Relaxed structures from a DFT study of interstitial H near the interface of amorphous HfO2 on amorphous In2O3

They can include metastable forms and reference structures, such as a clean host or a free molecule. Learned potentials proposed many of the starting structures, and made any amorphous part.

A periodic cell (HHf40In52O158, charge +1), relaxed in r2SCAN:
251
Lattice="11 0 0 0 11 0 0 0 26.2338" pbc="T T T"
O 7.766 3.682 0.021
O 10.882 9.464 0.011
Hf 7.713 8.089 0.231
O 9.553 7.109 0.268
O 5.819 9.379 0.324
Hf 5.773 5.356 0.369
O 1.033 0.819 0.55
In 1.876 5.624 0.474
O 4.032 6.303 0.483
In 9.773 0.166 0.63
O 10.954 4.579 0.564
O 7.695 0.862 0.748
O 2.689 3.643 0.997
O 2.751 9.739 1.069
In 4.113 8.219 1.213
In 5.702 0.281 1.421
In 0.744 2.821 1.353
O 3.77 1.259 1.606
O 6.731 6.945 1.61
O 8.699 9.316 1.669
O 9.885 1.918 1.89
O 1.737 7.275 1.935
In 10.827 8.254 1.865
In 7.907 2.8 2.073
O 5.561 4.542 2.182
In 2.117 0.14 2.46
O 6.084 1.958 2.666
In 4.176 3.028 2.737
O 1.11 4.893 3.027
O 8.22 4.635 3.133
O 0.247 10.107 3.058
O 1.374 1.958 3.259
O 4.408 7.518 3.276
In 7.544 9.202 3.349
O 5.673 10.174 3.304
In 10.131 5.259 3.523
In 6.48 5.934 3.477
In 2.578 6.414 3.629
O 10.238 7.366 3.773
In 10.285 1.371 3.911
O 8.251 1.934 4.107
O 3.49 4.519 4.255
O 7.29 7.551 4.464
O 2.71 10.502 4.507
In 6.35 0.931 4.599
O 4.322 2.005 4.668
O 10.426 3.383 4.651
In 1.542 3.594 4.664
In 4.314 9.043 4.791
In 0.843 9.514 5.023
O 7.935 10.406 4.972
O 2.297 7.895 5.194
H 0.679 6.339 5.338
O 6.428 5.031 5.431
In 8.324 3.574 5.475
O 10.758 0.409 5.672
In 9.016 7.451 5.664
In 4.824 3.711 5.849
O 9.33 5.433 5.768
O 1.149 5.617 5.783
In 3.208 0.86 6.136
O 6.679 2.412 6.213
O 5.13 10.71 6.173
O 1.815 2.579 6.441
O 10.433 8.829 6.461
O 4.676 7.928 6.594
In 9.033 10.492 6.677
In 2.734 6.763 7.054
In 6.074 6.332 7.159
O 7.642 7.871 7.202
In 10.669 4.861 7.342
O 4.226 5.209 7.263
O 9.582 2.988 7.38
In 0.344 1.529 7.518
O 4.208 2.329 7.473
O 1.913 10.88 7.577
In 6.004 1.337 7.851
In 5.756 9.32 7.887
O 7.427 10.754 8.077
O 1.65 5.05 8.174
O 10.152 0.045 8.397
O 10.178 6.591 8.408
In 2.974 3.573 8.58
O 7.324 5.135 8.593
O 1.797 7.729 8.609
In 0.347 9.188 8.611
O 4.712 10.923 8.994
In 8.289 7.156 9.128
O 5.942 7.613 9.105
In 8.64 3.38 9.32
O 1.512 2.122 9.356
In 2.658 0.288 9.582
O 6.623 2.362 9.582
O 10.489 4.279 9.701
O 9.546 8.863 9.74
In 0.829 6.078 9.785
In 8.619 10.783 10.006
O 4.055 4.155 10.216
In 6.041 4.494 10.168
O 1.332 9.956 10.444
O 9.33 1.775 10.633
In 5.586 0.772 10.846
O 6.676 9.969 10.824
In 0.333 2.898 11.041
O 7.907 7.287 11.211
In 5.675 7.981 11.176
O 3.606 1.068 11.314
O 7.853 4.253 11.263
O 3.548 7.409 11.265
O 1.629 4.752 11.48
O 0.449 7.164 11.485
O 5.731 5.874 11.745
In 9.666 8.27 11.854
In 1.99 8.609 11.896
In 3.647 5.404 11.977
O 9.016 10.295 12.083
In 8.261 2.584 12.42
O 6.715 1.183 12.489
O 0.971 1.633 12.723
O 10.22 3.696 12.79
In 7.669 5.827 12.764
In 3.064 2.183 12.989
In 0.22 5.521 12.989
O 4.404 3.703 13.13
O 5.814 8.682 13.19
In 7.183 10.257 13.242
In 10.499 0.028 13.305
O 0.192 9.072 13.304
O 9.487 6.785 13.428
O 3.114 9.104 13.566
O 9.27 1.602 14.004
O 7.188 3.536 14.134
O 1.535 4.029 14.224
O 3.969 6.103 14.168
O 3.653 1.032 14.6
Hf 0.118 2.689 14.596
O 6.699 6.055 14.589
Hf 4.516 8.121 14.729
O 8.722 9.307 14.693
Hf 5.37 4.356 14.809
O 0.78 6.509 14.753
In 2.239 10.465 14.844
O 6.888 0.392 15.142
O 0.497 0.586 15.12
Hf 10.434 8.073 15.147
Hf 2.412 5.551 15.534
Hf 7.927 2.253 15.594
O 9.673 3.693 15.613
O 1.19 8.881 15.736
O 3.564 3.891 15.929
O 6.16 8.464 15.854
O 3.859 9.79 16.09
Hf 4.92 0.652 16.199
O 5.888 2.65 16.237
O 9.23 6.58 16.278
O 3.331 7.223 16.337
Hf 7.142 6.875 16.448
Hf 8.075 10.119 16.487
O 9.123 0.887 16.583
O 0.872 2.481 16.597
O 5.682 5.395 16.71
O 10.051 9.453 16.912
Hf 9.395 4.776 17.275
Hf 0.068 0.791 17.401
O 8.031 3.276 17.445
O 1.711 5.092 17.374
Hf 2.259 8.558 17.394
O 6.248 10.76 17.482
O 3.652 1.21 17.625
Hf 2.553 3.158 17.647
O 7.846 8.413 17.757
O 1.516 10.456 17.878
Hf 6.231 4.019 17.995
O 0.642 7.522 18.126
O 7.644 5.647 18.239
O 4.385 3.479 18.553
O 10.589 4.474 18.792
Hf 9.902 8.649 18.806
O 8.472 10.418 18.832
O 1.483 1.709 18.952
O 10.068 1.577 19.055
Hf 6.568 9.707 19.126
O 3.17 9.086 19.196
Hf 2.914 0.191 19.366
Hf 1.191 5.851 19.363
O 5.839 7.868 19.354
O 2.117 3.922 19.643
O 3.128 6.307 19.553
O 9.051 7.215 19.906
O 4.963 10.761 19.905
Hf 0.223 2.951 20.137
O 6.138 4.472 20.08
Hf 7.145 6.413 20.2
O 10.491 9.914 20.253
Hf 8.94 0.609 20.451
Hf 4.087 3.69 20.525
Hf 4.022 7.701 20.485
O 7.207 1.808 20.617
O 0.502 7.427 20.643
O 3.656 1.726 20.796
O 7.179 10.25 21.079
O 0.267 4.91 21.194
O 1.918 10.773 21.209
O 8.424 5.143 21.286
O 9.576 2.498 21.373
Hf 5.619 0.792 21.534
O 5.472 6.661 21.466
Hf 0.842 9.108 21.713
Hf 7.448 3.504 21.847
Hf 9.901 6.532 21.833
O 1.072 2.477 22.011
O 3.183 4.721 21.99
O 7.798 7.592 22.012
O 2.788 8.103 22.023
O 5.37 2.862 22.158
O 9.33 0.127 22.404
O 10.016 8.521 22.636
O 4.265 10.922 22.734
Hf 2.47 1.073 22.813
Hf 8.057 9.552 22.899
Hf 1.314 4.439 23.019
O 6.446 4.802 23.194
O 0.697 6.467 23.17
Hf 10.224 1.802 23.313
Hf 6.428 6.826 23.347
O 6.791 0.339 23.557
O 8.207 2.805 23.551
Hf 4.436 4.398 23.625
O 6.155 8.855 23.637
O 0.814 0.604 23.847
O 2.995 2.82 23.818
O 1.159 9.043 23.811
O 9.286 6.252 23.905
O 4.507 6.454 23.878
Hf 2.607 7.313 23.966
O 10.784 3.653 24.084
O 2.495 5.211 24.529
Hf 5.021 10.3 24.535
Hf 10.48 7.857 24.674
O 3.146 0.437 24.846
O 8.594 8.993 24.81
O 3.515 8.89 24.96
O 9.341 1.14 25.053
Hf 7.408 1.765 25.106
In 9.418 4.771 25.393
O 6.886 6.564 25.356
O 5.024 3.826 25.494
Hf 1.743 10.143 25.512
O 5.478 1.074 25.623
O 1.27 7.317 25.583
In 3.572 2.231 25.878

A periodic cell (HHf40In52O158, charge +1), relaxed in r2SCAN:
251
Lattice="11 0 0 0 11 0 0 0 26.2338" pbc="T T T"
O 7.796 3.664 0.01
O 10.878 9.47 0.007
Hf 7.731 8.105 0.21
O 9.542 7.112 0.252
O 5.852 9.427 0.296
O 0.017 4.526 0.415
Hf 5.696 5.389 0.377
In 1.841 5.637 0.469
O 3.971 6.346 0.541
In 9.83 0.215 0.607
O 1.066 0.801 0.592
O 7.73 0.887 0.747
O 2.742 3.632 1.025
O 2.745 9.64 1.111
In 4.264 8.26 1.252
In 5.752 0.314 1.417
In 0.774 2.877 1.458
O 3.789 1.209 1.626
O 8.705 9.338 1.647
O 6.658 7.058 1.656
O 9.922 1.929 1.911
In 10.741 8.265 1.882
O 1.517 7.158 2.026
In 7.952 2.814 2.07
O 5.57 4.577 2.191
In 2.133 0.081 2.481
O 6.101 1.997 2.664
In 4.184 3.024 2.727
O 1.045 4.686 2.93
O 0.263 10.059 3.119
O 8.298 4.622 3.167
O 1.387 1.865 3.329
O 4.269 7.59 3.298
O 5.751 10.161 3.275
In 7.617 9.122 3.353
In 6.597 5.898 3.474
In 2.544 6.372 3.62
In 10.207 5.297 3.74
O 9.918 7.411 3.724
In 10.291 1.318 3.927
O 8.257 1.879 4.088
O 3.439 4.515 4.265
In 6.377 0.909 4.582
O 7.086 7.588 4.57
O 2.751 10.367 4.564
O 4.301 1.986 4.654
O 10.4 3.317 4.74
In 1.529 3.535 4.681
In 4.487 9.063 4.785
O 7.977 10.351 4.973
In 0.863 9.466 5.087
O 6.377 4.996 5.4
O 2.093 7.641 5.351
In 8.31 3.518 5.47
O 0.717 5.502 5.5
H 1.072 6.427 5.573
O 10.782 0.386 5.702
In 8.95 7.479 5.682
In 4.798 3.697 5.838
O 9.092 5.437 5.865
In 3.222 0.826 6.14
O 6.67 2.386 6.191
O 5.181 10.717 6.163
O 1.839 2.564 6.473
O 10.417 8.809 6.497
O 4.689 7.965 6.613
In 9.048 10.495 6.691
In 6.128 6.316 7.111
In 2.89 6.866 7.227
O 7.623 7.907 7.249
In 10.601 4.889 7.291
O 4.271 5.224 7.282
O 9.571 2.971 7.401
In 0.338 1.537 7.525
O 4.211 2.337 7.466
O 1.921 10.864 7.586
In 6.006 1.346 7.848
In 5.803 9.32 7.941
O 1.645 5.138 8.027
O 7.443 10.777 8.084
O 10.162 0.046 8.42
O 10.176 6.604 8.416
In 2.934 3.606 8.518
O 7.333 5.14 8.592
In 0.335 9.191 8.644
O 1.823 7.765 8.723
O 4.71 10.929 8.978
O 5.906 7.583 9.115
In 8.286 7.144 9.151
O 1.519 2.142 9.347
In 8.646 3.385 9.323
In 2.655 0.3 9.584
O 6.616 2.369 9.582
O 10.519 4.272 9.668
In 0.821 6.058 9.76
O 9.534 8.862 9.755
In 8.621 10.788 10.014
In 6.022 4.495 10.143
O 4.025 4.19 10.162
O 1.315 9.991 10.472
O 9.337 1.78 10.637
In 5.589 0.764 10.838
O 6.672 9.959 10.782
In 0.337 2.9 11.036
O 7.851 4.25 11.245
O 7.897 7.285 11.224
In 5.673 7.97 11.184
O 3.613 1.069 11.31
O 3.551 7.407 11.275
O 1.624 4.755 11.456
O 0.44 7.159 11.47
O 5.729 5.856 11.741
In 9.662 8.267 11.863
In 1.983 8.604 11.883
In 3.643 5.396 11.963
O 9.007 10.294 12.09
In 8.258 2.584 12.413
O 6.722 1.171 12.479
O 0.975 1.638 12.714
O 10.22 3.703 12.778
In 7.669 5.809 12.762
In 3.068 2.178 12.988
In 0.221 5.527 12.979
O 4.403 3.701 13.115
O 5.81 8.694 13.185
In 10.511 0.036 13.285
O 0.185 9.071 13.303
In 7.186 10.255 13.259
O 9.484 6.778 13.428
O 3.105 9.098 13.561
O 9.275 1.606 13.996
O 7.19 3.541 14.121
O 1.536 4.034 14.21
O 3.972 6.1 14.164
O 3.656 1.029 14.595
Hf 0.119 2.694 14.59
O 6.699 6.058 14.582
O 0.782 6.512 14.746
Hf 4.511 8.12 14.725
O 8.713 9.296 14.702
Hf 5.367 4.362 14.801
In 2.239 10.462 14.84
O 6.893 0.398 15.142
O 0.5 0.589 15.108
Hf 10.434 8.075 15.146
Hf 2.411 5.553 15.529
Hf 7.931 2.261 15.588
O 9.675 3.699 15.607
O 1.189 8.881 15.736
O 3.565 3.892 15.919
O 6.151 8.462 15.852
O 3.857 9.791 16.088
Hf 4.922 0.656 16.197
O 5.892 2.656 16.228
O 9.235 6.584 16.277
O 3.329 7.224 16.331
Hf 7.144 6.88 16.44
Hf 8.081 10.128 16.491
O 9.128 0.895 16.576
O 0.876 2.484 16.586
O 5.684 5.399 16.702
O 10.056 9.463 16.913
Hf 9.398 4.781 17.273
Hf 0.073 0.794 17.393
O 8.034 3.281 17.44
O 1.717 5.096 17.371
Hf 2.264 8.562 17.393
O 6.248 10.761 17.478
O 3.658 1.216 17.622
Hf 2.556 3.162 17.643
O 7.846 8.416 17.752
O 1.525 10.461 17.87
Hf 6.233 4.027 17.99
O 0.647 7.527 18.131
O 7.646 5.653 18.234
O 4.388 3.491 18.546
O 10.594 4.479 18.788
Hf 9.906 8.654 18.804
O 8.471 10.422 18.824
O 1.488 1.713 18.942
O 10.075 1.579 19.043
Hf 6.568 9.707 19.121
O 3.167 9.082 19.201
Hf 2.917 0.192 19.365
Hf 1.196 5.856 19.366
O 5.84 7.866 19.356
O 2.121 3.926 19.639
O 3.137 6.301 19.564
O 9.059 7.215 19.901
O 4.961 10.755 19.901
Hf 0.23 2.954 20.131
O 6.139 4.481 20.076
Hf 7.149 6.419 20.201
O 10.497 9.917 20.247
Hf 8.939 0.617 20.439
Hf 4.089 3.698 20.52
Hf 4.029 7.699 20.492
O 7.205 1.813 20.605
O 0.513 7.431 20.653
O 3.67 1.731 20.778
O 7.178 10.254 21.069
O 0.277 4.923 21.189
O 1.926 10.779 21.207
O 8.425 5.149 21.288
O 9.578 2.503 21.353
Hf 5.615 0.799 21.524
O 5.482 6.667 21.483
Hf 0.851 9.116 21.716
Hf 7.447 3.507 21.837
Hf 9.901 6.542 21.834
O 1.088 2.482 21.997
O 3.191 4.724 21.995
O 7.803 7.602 22.001
O 2.796 8.097 22.031
O 5.37 2.869 22.153
O 9.327 0.131 22.387
O 10.023 8.533 22.638
O 4.265 10.938 22.735
Hf 2.464 1.073 22.825
Hf 8.054 9.56 22.888
Hf 1.314 4.45 23.014
O 6.454 4.796 23.203
O 0.675 6.471 23.2
Hf 10.229 1.802 23.292
Hf 6.458 6.817 23.359
O 8.202 2.799 23.534
O 6.794 0.336 23.55
Hf 4.441 4.394 23.629
O 6.162 8.848 23.638
O 0.81 0.614 23.838
O 3.003 2.814 23.832
O 1.177 9.051 23.81
O 9.245 6.274 23.897
O 4.532 6.446 23.912
O 10.754 3.669 24.01
Hf 2.63 7.32 23.976
O 2.497 5.223 24.527
Hf 5.035 10.313 24.527
Hf 10.49 7.865 24.67
O 8.596 9.001 24.801
O 3.143 0.415 24.868
O 9.353 1.151 25.035
O 3.549 8.889 24.956
Hf 7.422 1.78 25.105
In 9.416 4.76 25.356
O 6.866 6.566 25.396
O 5.008 3.85 25.515
O 5.487 1.101 25.616
O 1.301 7.372 25.596
Hf 1.773 10.089 25.556
In 3.559 2.211 25.895

A periodic cell (HHf40In52O158, net moment 1 μB), relaxed in r2SCAN:
251
Lattice="11 0 0 0 11 0 0 0 26.2338" pbc="T T T"
Hf 7.722 8.135 0.189
Hf 5.566 5.487 0.278
O 9.526 7.163 0.267
O 5.836 9.481 0.253
O 10.948 4.574 0.39
In 1.791 5.672 0.524
O 3.873 6.445 0.516
In 9.824 0.228 0.649
O 1.042 0.836 0.57
O 7.712 0.883 0.753
O 2.687 3.671 0.978
O 2.773 9.67 1.116
In 5.701 0.354 1.383
In 0.724 2.907 1.396
In 4.308 8.292 1.37
O 3.754 1.277 1.586
O 6.468 7.196 1.597
O 8.658 9.366 1.635
O 9.871 1.995 1.914
In 10.724 8.317 1.863
In 7.886 2.867 2.019
O 1.493 7.205 2.047
O 5.569 4.609 2.059
In 2.097 0.151 2.443
O 6.072 2.017 2.648
In 4.182 3.076 2.668
O 0.944 4.708 2.872
O 0.193 10.154 3.042
O 8.156 4.692 3.131
O 5.583 10.18 3.217
O 1.313 1.937 3.289
In 7.469 9.243 3.288
In 6.316 6.022 3.431
O 4.279 7.466 3.373
In 10.101 5.344 3.556
In 2.36 6.425 3.737
O 9.969 7.447 3.678
In 10.245 1.482 3.957
O 8.207 2.001 4.09
O 3.488 4.518 4.113
O 7.076 7.643 4.444
O 2.661 10.578 4.504
In 6.298 0.958 4.597
O 4.312 2.017 4.648
In 1.572 3.583 4.617
O 10.392 3.472 4.846
In 4.226 9.052 4.823
O 7.876 10.443 4.934
In 0.777 9.609 5.013
O 2.224 8.052 5.211
In 8.126 3.715 5.326
O 6.308 5.08 5.388
O 1.326 5.569 5.491
O 9.148 5.537 5.641
In 8.862 7.564 5.556
O 10.691 0.482 5.708
In 4.739 3.728 5.817
O 5.069 10.688 6.133
In 3.191 0.881 6.151
O 6.658 2.444 6.226
O 1.824 2.56 6.411
O 10.323 8.903 6.425
O 4.57 7.938 6.644
In 8.958 10.58 6.674
In 10.752 4.925 6.84
H 10.918 7.211 6.753
In 2.593 6.744 6.922
O 4.106 5.22 7.199
In 5.956 6.359 7.198
O 7.562 7.917 7.152
O 4.187 2.363 7.486
In 0.313 1.646 7.563
O 9.793 3.183 7.619
O 1.866 10.931 7.64
In 5.677 9.403 7.865
In 6.02 1.476 7.963
O 1.492 5.039 8.1
O 7.386 10.823 8.081
O 10.099 0.135 8.406
O 1.556 7.727 8.435
O 9.794 6.01 8.511
In 2.941 3.667 8.556
O 7.181 5.181 8.606
In 0.431 9.438 8.601
O 4.697 10.981 9.019
In 8.179 7.266 9.08
O 5.933 7.725 9.099
O 1.504 2.193 9.374
In 9.011 3.989 9.421
In 2.699 0.408 9.641
In 0.624 6.189 9.586
O 9.635 8.818 9.639
O 6.483 2.337 9.768
In 8.623 10.89 10.015
O 4.042 4.372 10.107
In 6.062 4.399 10.216
O 1.427 9.977 10.441
O 10.695 4.556 10.527
O 9.39 1.922 10.6
O 6.678 10.03 10.855
In 5.535 0.82 10.974
In 0.404 2.719 11.185
O 3.6 7.424 11.244
O 7.944 7.366 11.182
In 5.69 8.016 11.173
O 7.921 4.314 11.289
O 3.563 1.202 11.395
O 0.614 7.077 11.44
O 5.795 5.903 11.717
In 9.781 8.244 11.759
O 1.953 4.258 11.939
In 2.05 8.607 11.896
In 3.73 5.422 11.986
O 9.098 10.268 12.005
In 8.339 2.601 12.429
O 6.819 1.179 12.52
In 7.698 5.91 12.74
In 0.263 5.387 12.827
O 0.941 1.466 12.85
O 10.258 3.59 12.999
In 2.967 2.433 13.071
O 4.601 3.691 13.119
O 5.873 8.655 13.197
In 7.244 10.238 13.198
O 9.566 6.765 13.345
O 0.254 8.998 13.252
In 10.425 10.894 13.47
O 3.181 9.1 13.558
O 9.241 1.51 14.053
O 7.266 3.492 14.187
O 4.005 6.091 14.163
O 1.617 3.824 14.444
O 3.645 1.083 14.603
O 6.755 6.029 14.583
O 0.834 6.388 14.639
O 8.837 9.334 14.63
Hf 0.12 2.582 14.681
Hf 4.562 8.102 14.735
Hf 5.459 4.314 14.81
In 2.278 10.473 14.805
O 6.896 0.319 15.146
Hf 10.506 7.953 15.082
O 0.495 0.484 15.236
Hf 2.46 5.491 15.519
Hf 7.946 2.185 15.627
O 9.682 3.586 15.704
O 1.234 8.802 15.682
O 6.246 8.435 15.834
O 3.658 3.876 15.966
O 3.893 9.761 16.061
Hf 4.938 0.634 16.166
O 5.922 2.598 16.256
O 9.268 6.51 16.25
O 3.387 7.182 16.342
Hf 7.19 6.823 16.452
Hf 8.094 10.045 16.47
O 9.131 0.801 16.617
O 0.876 2.404 16.697
O 5.741 5.37 16.723
O 10.07 9.352 16.897
Hf 9.409 4.713 17.307
Hf 0.084 0.708 17.438
O 1.755 5.052 17.368
Hf 2.289 8.513 17.367
O 8.043 3.212 17.51
O 6.264 10.711 17.476
O 3.669 1.16 17.621
Hf 2.59 3.105 17.634
O 7.867 8.352 17.771
O 1.555 10.391 17.874
Hf 6.254 3.981 18.009
O 0.688 7.47 18.123
O 7.682 5.609 18.257
O 4.421 3.411 18.566
O 10.627 4.441 18.805
Hf 9.935 8.599 18.796
O 8.5 10.359 18.83
O 1.509 1.625 19.008
O 10.077 1.553 19.057
Hf 6.586 9.666 19.112
O 3.192 9.01 19.197
Hf 2.942 0.134 19.362
Hf 1.234 5.805 19.356
O 5.858 7.823 19.378
O 2.143 3.866 19.627
O 3.183 6.219 19.589
O 9.095 7.161 19.903
O 4.978 10.71 19.904
Hf 0.255 2.903 20.133
O 6.154 4.455 20.089
Hf 7.17 6.387 20.204
O 10.537 9.877 20.229
Hf 8.947 0.583 20.431
Hf 4.101 3.659 20.52
Hf 4.047 7.644 20.505
O 7.218 1.782 20.599
O 0.548 7.387 20.647
O 3.688 1.688 20.792
O 7.191 10.228 21.06
O 0.309 4.886 21.193
O 1.962 10.718 21.219
O 8.445 5.117 21.3
O 9.592 2.47 21.359
Hf 5.628 0.764 21.522
O 5.5 6.622 21.516
Hf 0.872 9.07 21.712
Hf 7.47 3.469 21.832
Hf 9.931 6.505 21.823
O 1.101 2.437 21.999
O 3.206 4.705 21.989
O 7.815 7.586 21.978
O 2.818 8.032 22.052
O 5.389 2.841 22.153
O 9.347 0.093 22.374
O 10.035 8.5 22.625
O 4.279 10.908 22.731
Hf 2.485 1.035 22.813
Hf 8.059 9.535 22.87
Hf 1.335 4.419 23.017
O 6.487 4.755 23.215
O 0.661 6.435 23.217
Hf 10.248 1.755 23.29
Hf 6.517 6.778 23.363
O 6.807 0.299 23.529
O 8.231 2.766 23.528
Hf 4.463 4.371 23.605
O 6.177 8.807 23.646
O 0.83 0.569 23.834
O 3.004 2.801 23.808
O 1.178 9.015 23.806
O 9.215 6.263 23.882
O 10.774 3.622 24.006
O 4.595 6.402 23.998
Hf 2.649 7.289 24.006
O 2.507 5.209 24.514
Hf 5.045 10.288 24.533
Hf 10.486 7.85 24.667
O 8.6 8.996 24.783
O 3.149 0.407 24.865
O 3.541 8.891 24.926
O 9.368 1.097 25.032
Hf 7.438 1.739 25.093
In 9.382 4.703 25.277
O 6.926 6.535 25.405
O 4.971 3.86 25.506
Hf 1.782 10.072 25.539
O 5.483 1.122 25.576
O 1.287 7.369 25.599
In 3.527 2.232 25.863
O 7.825 3.588 26.181
O 10.881 9.493 26.228

A periodic cell (HHf40In52O158, charge -1), relaxed in r2SCAN:
251
Lattice="11 0 0 0 11 0 0 0 26.2338" pbc="T T T"
O 10.883 9.478 0.006
Hf 7.729 8.118 0.231
O 5.833 9.452 0.246
Hf 5.588 5.477 0.321
O 9.536 7.143 0.264
O 10.992 4.552 0.352
O 3.891 6.426 0.532
O 1.044 0.832 0.561
In 1.807 5.67 0.57
In 9.832 0.215 0.664
O 7.734 0.835 0.737
O 2.716 3.655 0.965
O 2.791 9.688 1.098
In 5.73 0.314 1.387
In 0.746 2.903 1.38
In 4.298 8.279 1.404
O 3.785 1.263 1.592
O 6.465 7.187 1.629
O 8.658 9.323 1.682
O 9.868 2.001 1.907
In 10.743 8.308 1.897
In 7.898 2.913 2.016
O 1.554 7.252 2.032
O 5.653 4.572 2.08
In 2.102 0.153 2.438
O 6.124 1.98 2.63
In 4.234 3.059 2.656
O 8.302 4.857 2.702
O 0.991 4.742 2.831
O 0.198 10.17 3.037
O 5.604 10.169 3.233
O 1.329 1.952 3.261
In 6.589 5.928 3.434
O 4.239 7.538 3.395
In 7.477 9.216 3.361
In 10.112 5.307 3.539
O 10.11 7.427 3.729
In 2.373 6.469 3.751
In 10.244 1.573 3.949
O 8.224 2.208 4.138
O 3.555 4.489 4.063
O 7.254 7.574 4.483
O 2.643 10.627 4.505
In 6.323 0.997 4.589
In 1.649 3.593 4.584
O 4.364 2.004 4.659
In 4.184 9.085 4.836
O 10.517 3.526 4.856
O 7.901 10.563 4.886
In 0.752 9.662 5.029
O 2.196 8.116 5.255
O 6.352 4.988 5.382
O 9.032 5.442 5.528
O 1.536 5.537 5.481
O 10.662 0.605 5.701
In 8.236 3.573 5.733
In 9.067 7.517 5.669
In 4.73 3.739 5.807
In 3.199 0.893 6.161
O 5.049 10.669 6.157
O 6.688 2.317 6.323
O 1.861 2.583 6.411
H 10.774 6.927 6.49
O 10.303 9.108 6.482
O 4.587 7.918 6.628
In 8.924 10.686 6.67
In 10.769 5.09 6.756
In 2.606 6.779 6.937
In 6.003 6.342 7.117
O 7.583 7.883 7.137
O 4.127 5.226 7.208
In 0.304 1.711 7.526
O 4.19 2.372 7.495
O 9.71 3.277 7.521
O 1.843 10.955 7.625
In 5.652 9.38 7.861
In 5.965 1.426 8.034
O 1.455 5.048 8.096
O 7.364 10.789 8.116
O 10.077 0.234 8.414
In 2.927 3.694 8.522
O 1.56 7.755 8.457
In 0.384 9.458 8.526
O 7.146 5.128 8.562
O 9.719 6.006 8.605
In 8.146 7.312 9.091
O 5.937 7.727 9.108
O 4.655 10.946 9.053
O 1.478 2.218 9.358
In 9.016 4.06 9.418
In 2.652 0.415 9.63
In 0.597 6.221 9.566
O 9.608 8.865 9.633
O 6.434 2.314 9.824
In 8.615 10.916 10.011
O 4.014 4.36 10.11
In 6.038 4.396 10.191
O 1.371 9.989 10.421
O 10.717 4.562 10.543
O 9.369 1.954 10.601
O 6.647 10.04 10.899
In 5.485 0.814 11.028
In 0.391 2.715 11.182
O 3.585 7.429 11.246
O 7.926 7.397 11.198
In 5.668 8.028 11.177
O 7.904 4.333 11.283
O 3.508 1.192 11.409
O 0.597 7.09 11.435
O 5.778 5.906 11.701
In 9.774 8.264 11.746
In 2.033 8.627 11.863
O 1.949 4.252 11.969
In 3.719 5.421 11.977
O 9.082 10.287 12.005
In 8.316 2.614 12.422
O 6.795 1.19 12.552
In 7.679 5.927 12.731
In 0.243 5.393 12.802
O 0.915 1.47 12.852
O 10.241 3.597 13.009
In 2.944 2.445 13.081
O 4.594 3.687 13.121
O 5.857 8.649 13.211
In 7.23 10.236 13.195
O 9.555 6.777 13.338
O 0.239 9.008 13.251
O 3.159 9.096 13.545
In 10.41 10.903 13.467
O 9.221 1.516 14.051
O 7.255 3.497 14.192
O 3.994 6.086 14.163
O 1.609 3.808 14.462
O 3.63 1.081 14.604
O 6.746 6.031 14.58
O 0.82 6.38 14.628
O 8.82 9.329 14.636
Hf 0.101 2.583 14.684
Hf 4.542 8.099 14.731
Hf 5.447 4.316 14.808
In 2.261 10.468 14.795
Hf 10.495 7.948 15.07
O 6.883 0.314 15.154
O 0.483 0.483 15.235
Hf 2.444 5.484 15.516
Hf 7.931 2.184 15.625
O 9.668 3.586 15.712
O 1.222 8.795 15.679
O 6.216 8.424 15.845
O 3.652 3.876 15.97
O 3.876 9.757 16.053
Hf 4.926 0.627 16.165
O 9.26 6.508 16.25
O 5.909 2.594 16.255
O 3.369 7.176 16.341
Hf 7.178 6.823 16.451
Hf 8.087 10.048 16.474
O 9.12 0.805 16.615
O 0.864 2.397 16.703
O 5.731 5.37 16.723
O 10.068 9.366 16.902
Hf 9.396 4.714 17.313
Hf 0.073 0.696 17.437
O 1.742 5.046 17.366
Hf 2.276 8.508 17.367
O 8.028 3.21 17.513
O 6.25 10.704 17.48
O 3.664 1.153 17.623
Hf 2.58 3.1 17.635
O 7.865 8.35 17.762
O 1.549 10.385 17.875
Hf 6.242 3.98 18.008
O 0.677 7.465 18.123
O 7.671 5.607 18.258
O 4.413 3.402 18.568
O 10.617 4.435 18.805
Hf 9.928 8.595 18.796
O 8.491 10.357 18.826
O 1.508 1.618 19.011
O 10.074 1.543 19.054
Hf 6.581 9.657 19.114
O 3.192 9.006 19.188
Hf 2.939 0.126 19.367
Hf 1.226 5.8 19.36
O 5.855 7.814 19.369
O 2.14 3.863 19.623
O 3.171 6.228 19.582
O 9.08 7.163 19.905
O 4.976 10.694 19.916
Hf 0.253 2.895 20.132
O 6.145 4.447 20.089
Hf 7.162 6.379 20.216
O 10.528 9.871 20.229
Hf 8.948 0.572 20.434
Hf 4.102 3.638 20.527
Hf 4.043 7.643 20.505
O 7.217 1.768 20.597
O 0.534 7.383 20.647
O 3.685 1.673 20.796
O 7.196 10.21 21.059
O 0.309 4.879 21.188
O 1.956 10.707 21.217
O 8.448 5.102 21.291
O 9.598 2.454 21.351
Hf 5.637 0.745 21.538
O 5.497 6.627 21.514
Hf 0.865 9.063 21.72
Hf 7.465 3.457 21.831
Hf 9.923 6.496 21.83
O 1.106 2.432 21.995
O 3.209 4.693 21.981
O 7.815 7.565 21.989
O 2.805 8.028 22.045
O 5.39 2.824 22.153
O 9.347 0.08 22.375
O 10.028 8.491 22.631
O 4.274 10.893 22.733
Hf 2.491 1.03 22.814
Hf 8.058 9.522 22.879
Hf 1.333 4.412 23.018
O 6.484 4.752 23.203
O 0.658 6.425 23.21
Hf 10.249 1.746 23.289
Hf 6.513 6.772 23.381
O 6.801 0.28 23.517
O 8.223 2.722 23.503
Hf 4.458 4.372 23.616
O 6.167 8.799 23.63
O 0.836 0.559 23.827
O 3.012 2.792 23.807
O 1.169 9.004 23.812
O 9.214 6.253 23.885
O 10.758 3.621 23.987
O 4.587 6.407 23.981
Hf 2.639 7.278 24.006
O 2.516 5.2 24.5
Hf 5.043 10.268 24.54
Hf 10.482 7.839 24.682
O 8.583 8.977 24.796
O 3.154 0.404 24.864
O 3.531 8.884 24.914
O 9.388 1.083 25.03
Hf 7.454 1.718 25.097
In 9.39 4.711 25.303
O 6.923 6.527 25.421
O 4.987 3.866 25.51
Hf 1.781 10.073 25.54
O 5.497 1.103 25.579
O 1.286 7.339 25.596
In 3.556 2.22 25.866
O 7.835 3.548 26.136
